Relaxed structures: P63/mmc Zn(0001) on P63/mmc Ru(10-10)

10 cells of Zn(0001) on 5 of Ru(10-10), with [14-50] along [2-423]; the film is strained by −0.3% and −3.4% in the plane and +4.2% along its normal. The learned potential PET-MAD placed the film on the substrate, for up to three pairs of terminations. DFT then relaxed up to 6 Å on each side of the interface, with the rest of the substrate held and the rest of the film rigid, and the same atoms of each slab alone.

The interface (Ru50Zn50), relaxed in r2SCAN+rVV10:
100
Lattice="-5.3983 4.2669 0 -2.6992 -8.5338 0 0 0 35.84" pbc="T T F"
Ru -5.397 -5.338 7.06
Ru -2.698 -5.338 7.06
Ru -5.397 -1.071 7.06
Ru -2.698 -1.071 7.06
Ru -5.397 3.196 7.06
Ru -6.746 -3.204 7.721
Ru -4.047 -3.204 7.721
Ru -1.348 -3.204 7.721
Ru -4.047 1.063 7.721
Ru -1.348 1.063 7.721
Ru -4.05 -5.335 9.245
Ru -6.749 -1.068 9.245
Ru -4.05 -1.068 9.245
Ru -1.35 -1.068 9.245
Ru -4.05 3.199 9.245
Ru -2.699 -7.469 10.015
Ru -5.399 -3.202 10.015
Ru -2.699 -3.202 10.015
Ru -5.399 1.065 10.015
Ru -2.699 1.065 10.015
Ru -5.399 -5.334 11.599
Ru -2.7 -5.334 11.599
Ru -5.399 -1.067 11.599
Ru -2.7 -1.067 11.599
Ru -5.399 3.2 11.599
Ru -6.748 -3.201 12.367
Ru -4.049 -3.202 12.369
Ru -1.35 -3.201 12.369
Ru -4.049 1.066 12.367
Ru -1.35 1.066 12.366
Ru -4.051 -5.335 13.944
Ru -6.75 -1.069 13.941
Ru -4.049 -1.069 13.941
Ru -1.349 -1.067 13.942
Ru -4.05 3.2 13.942
Ru -2.7 -7.466 14.714
Ru -5.399 -3.2 14.716
Ru -2.699 -3.201 14.715
Ru -5.4 1.065 14.714
Ru -2.702 1.065 14.712
Ru -5.397 -5.334 16.189
Ru -2.7 -5.333 16.193
Ru -5.402 -1.069 16.197
Ru -2.702 -1.069 16.19
Ru -5.401 3.201 16.187
Ru -6.753 -3.209 17.008
Ru -4.047 -3.2 17.012
Ru -1.346 -3.206 17.011
Ru -4.049 1.075 17
Ru -1.355 1.069 17.002
Zn -6.745 -5.332 18.53
Zn -4.027 -5.331 18.524
Zn -6.746 -1.073 18.522
Zn -4.067 -1.075 18.499
Zn -1.364 -1.058 18.501
Zn -2.732 -7.487 19.288
Zn -5.429 -3.228 19.297
Zn -2.67 -3.188 19.313
Zn -5.357 1.08 19.297
Zn -2.7 1.089 19.284
Zn -2.3 -5.661 21.097
Zn -0.939 -1.541 21.149
Zn -3.382 -0.728 21.089
Zn -4.733 -4.912 21.181
Zn -7.137 -4.087 21.608
Zn -3.915 1.883 21.582
Zn -1.464 1.04 21.683
Zn -5.303 -2.299 21.773
Zn -5.82 0.182 21.763
Zn -2.87 -3.183 21.886
Zn -2.75 -7.211 24.048
Zn -5.179 -6.357 24.048
Zn -3.29 -4.651 24.048
Zn -5.719 -3.797 24.048
Zn -1.4 -2.944 24.048
Zn -3.83 -2.09 24.048
Zn -6.259 -1.237 24.048
Zn -1.94 -0.384 24.048
Zn -4.37 0.47 24.048
Zn -4.909 3.03 24.048
Zn -2.31 -5.795 26.436
Zn -4.739 -4.942 26.436
Zn -7.168 -4.088 26.436
Zn -2.85 -3.235 26.436
Zn -5.279 -2.382 26.436
Zn -0.96 -1.528 26.436
Zn -3.389 -0.675 26.436
Zn -5.819 0.179 26.436
Zn -1.5 1.032 26.436
Zn -3.929 1.885 26.436
Zn -2.742 -7.214 28.894
Zn -5.171 -6.361 28.894
Zn -3.282 -4.654 28.894
Zn -5.711 -3.801 28.894
Zn -1.392 -2.948 28.894
Zn -3.822 -2.094 28.894
Zn -6.251 -1.241 28.894
Zn -1.932 -0.387 28.894
Zn -4.361 0.466 28.894
Zn -4.901 3.026 28.894

The strained slab of P63/mmc Zn(0001) alone (Zn50), relaxed in r2SCAN+rVV10:
50
Lattice="-5.3983 4.2669 0 -2.6992 -8.5338 0 0 0 23.04" pbc="T T F"
Zn -2.756 -7.2 6.681
Zn -5.187 -6.34 6.702
Zn -3.299 -4.639 6.684
Zn -5.726 -3.781 6.688
Zn -1.406 -2.935 6.693
Zn -3.834 -2.08 6.683
Zn -6.263 -1.224 6.695
Zn -1.948 -0.37 6.69
Zn -4.374 0.485 6.698
Zn -4.917 3.042 6.687
Zn -2.32 -5.78 9.136
Zn -4.748 -4.925 9.137
Zn -7.177 -4.073 9.133
Zn -2.86 -3.218 9.138
Zn -5.29 -2.367 9.136
Zn -0.971 -1.512 9.136
Zn -3.402 -0.66 9.133
Zn -5.831 0.194 9.139
Zn -1.512 1.047 9.144
Zn -3.941 1.901 9.141
Zn -2.766 -7.198 11.513
Zn -5.195 -6.344 11.513
Zn -3.306 -4.638 11.513
Zn -5.735 -3.784 11.513
Zn -1.416 -2.931 11.513
Zn -3.845 -2.077 11.513
Zn -6.275 -1.224 11.513
Zn -1.956 -0.371 11.513
Zn -4.385 0.483 11.513
Zn -4.925 3.043 11.513
Zn -2.326 -5.782 13.902
Zn -4.755 -4.929 13.902
Zn -7.184 -4.076 13.902
Zn -2.865 -3.222 13.902
Zn -5.295 -2.369 13.902
Zn -0.976 -1.515 13.902
Zn -3.405 -0.662 13.902
Zn -5.835 0.191 13.902
Zn -1.516 1.045 13.902
Zn -3.945 1.898 13.902
Zn -2.758 -7.202 16.359
Zn -5.187 -6.348 16.359
Zn -3.298 -4.641 16.359
Zn -5.727 -3.788 16.359
Zn -1.408 -2.935 16.359
Zn -3.837 -2.081 16.359
Zn -6.267 -1.228 16.359
Zn -1.948 -0.375 16.359
Zn -4.377 0.479 16.359
Zn -4.917 3.039 16.359
